Relaxed surfaces of BaLaCuS3 (Cmcm)

Miller indices refer to the conventional cell with roughly a = 4.2 Å, b = 13.7 Å, c = 10.7 Å. A slab's termination, or an adsorbate's site, needn't be the most stable one. Unless it was free, the lattice is the bulk crystal's, which may come from another functional.

A (130) slab (8 Ba, 8 Cu, 8 La and 24 S atoms), relaxed in r2SCAN:
48
Lattice="9.184 0 0 0 10.8245 0 0 0 27.4156" pbc="T T F"
Cu 5.136 2.706 8.408
S 2.849 2.706 8.519
Ba 8.846 2.706 8.536
S 6.308 0.824 8.762
S 6.308 4.588 8.762
La 3.636 0.041 9.212
La 3.636 5.371 9.212
S 0.853 6.157 9.383
S 0.853 10.08 9.383
Cu 1.939 8.118 9.717
S 4.244 8.118 9.674
Ba 7.517 8.118 9.746
Cu 2.497 2.706 10.919
Ba 6.149 2.706 11.471
S 0.132 2.706 11.563
S 3.517 0.821 11.886
S 3.517 4.591 11.886
La 0.75 5.45 12.187
La 0.75 10.787 12.187
S 7.181 6.265 12.447
S 7.181 9.972 12.447
S 1.365 8.118 12.921
Ba 4.563 8.118 12.853
Cu 8.213 8.118 13.41
Cu 8.839 2.706 14.006
S 6.503 2.706 14.495
Ba 3.305 2.706 14.563
S 0.687 0.853 14.969
S 0.687 4.56 14.969
La 7.118 0.037 15.228
La 7.118 5.375 15.228
S 4.351 6.233 15.529
S 4.351 10.004 15.529
Ba 1.719 8.118 15.945
S 7.736 8.118 15.852
Cu 5.371 8.118 16.496
Ba 0.351 2.706 17.669
S 3.624 2.706 17.742
Cu 5.929 2.706 17.699
S 7.015 0.745 18.033
S 7.015 4.668 18.033
La 4.232 5.454 18.204
La 4.232 10.783 18.204
S 1.56 6.237 18.654
S 1.56 10 18.654
S 5.019 8.118 18.896
Ba 8.206 8.118 18.88
Cu 2.732 8.118 19.007

A (011) slab (6 Ba, 6 Cu, 6 La and 18 S atoms), relaxed in r2SCAN:
36
Lattice="4.1493 0 0 0 17.309 0 0 0 29.0137" pbc="T T F"
Cu 0 17.001 8.307
S 2.075 0.775 8.593
S 0 14.673 8.689
S 2.075 5.191 9.77
Ba 0 2.528 10.213
La 2.075 15.725 10.203
La 0 7.103 10.27
S 2.075 9.134 10.259
Ba 0 11.574 10.494
S 2.075 13.382 11.887
Cu 2.075 5.091 12.07
S 0 16.707 12.118
S 2.075 2.861 12.728
Cu 0 14.466 12.732
S 0 6.186 12.898
S 0 10.475 13.93
La 0 3.77 14.507
La 2.075 12.425 14.507
Ba 2.075 16.833 14.461
Ba 2.075 8.017 14.553
S 0 14.374 15.084
S 0 1.355 16.116
S 2.075 4.68 16.286
Cu 0 10.384 16.281
Cu 2.075 2.45 16.943
S 0 8.143 16.896
S 2.075 11.467 17.127
Ba 0 13.276 18.52
La 0 0.438 18.743
Ba 0 5.013 18.8
La 2.075 9.125 18.811
S 2.075 15.716 18.755
S 2.075 2.35 19.243
S 0 10.177 20.324
S 2.075 6.766 20.421
Cu 0 7.849 20.706

A (132) slab (8 Ba, 8 Cu, 8 La and 24 S atoms), relaxed in r2SCAN:
48
Lattice="9.184 0 0 -3.56 12.4261 0 0 0 27.7678" pbc="T T F"
S 3.13 3.98 7.953
S 6.848 5.222 9.138
Cu 4.575 5.279 9.063
Ba 0.856 5.633 9.191
La 3.242 2.129 9.84
S 3.531 7.279 9.757
S -0.166 8.743 9.85
La 6.326 7.827 9.862
Ba 2.516 10.228 10.491
Cu -1.328 10.575 10.453
S 0.653 2.46 10.647
S 5.607 10.541 10.672
S -0.075 12.107 11.494
S 4.102 3.661 11.941
Ba 7.306 3.961 11.929
Cu 1.763 3.51 12.39
S 0.775 5.641 12.45
La 0.7 0.212 12.491
La 3.532 6.403 12.5
S 6.299 7.244 12.62
Cu 5.279 9.383 12.773
Ba -0.284 9.082 13.15
S 7.162 0.84 13.256
S 2.915 9.105 13.317
S 1.393 2.262 14.45
S -2.854 10.527 14.512
Ba 4.592 2.285 14.618
Cu 8.213 1.984 14.995
S 7.193 4.123 15.148
La 0.776 4.964 15.268
S 3.533 5.726 15.318
La 3.608 11.155 15.277
Cu 2.545 7.856 15.378
Ba 6.186 7.405 15.839
S 0.206 7.706 15.827
S 0.823 11.686 16.273
S 7.885 0.826 17.096
S 3.655 8.906 17.121
Cu 5.636 0.792 17.315
Ba 1.792 1.139 17.276
S 4.474 2.624 17.918
La 7.166 3.539 17.906
La 1.066 9.238 17.927
S 0.777 4.088 18.011
Ba 3.452 5.733 18.577
S 6.644 6.144 18.63
Cu -0.267 6.088 18.704
S 1.178 7.386 19.815

A (131) slab (8 Ba, 8 Cu, 8 La and 24 S atoms), relaxed in r2SCAN with the first 19 atoms held:
48
Lattice="9.184 0 0 2.812 11.2463 0 0 0 27.0334" pbc="T T F"
Ba 6.095 0.315 11.334
S 9.996 7.883 11.339
La 3.56 8.763 11.287
S 0.083 0.287 11.432
Cu 1.834 5.824 11.738
S 3.496 2.002 12.252
La 0.748 2.726 12.756
S 7.184 3.45 13.26
Cu 11.658 10.874 13.773
S 1.413 5.164 14.079
Ba 4.585 5.137 14.178
La 9.932 7.935 14.224
S 3.496 8.816 14.172
S 7.184 7.055 14.276
Ba 6.095 10.734 14.271
S 9.268 10.706 14.369
Cu 8.206 4.997 14.675
S 0.684 1.174 15.188
La 7.12 1.898 15.693
S 9.091 10.437 8.144
S 6.986 6.844 8.265
S 2.816 1.125 8.45
Cu 5.098 1.093 8.367
Ba 10 7.391 8.376
S 3.626 8.72 8.386
La 6.372 9.578 8.359
Ba 8.834 1.12 8.529
Cu 4.906 6.933 9.105
S 6.291 2.763 9.262
La 3.643 3.452 9.881
S 10.086 4.293 10.187
Cu 2.467 0.476 10.778
S 4.221 5.971 11.076
S 6.304 9.67 11.146
Ba 7.427 5.839 11.192
S 4.367 2.596 16.211
Cu 8.832 9.977 16.796
S 7.829 4.367 16.954
Cu 5.577 4.304 17.103
La 7.08 7.097 17.071
S 9.829 7.919 17.06
Ba 1.751 4.161 17.226
S 6.464 9.869 17.196
S 4.398 6.176 17.254
Ba 3.219 10.091 17.435
S 6.986 0.374 18.075
La 4.25 0.948 18.506
S 1.731 1.602 18.935
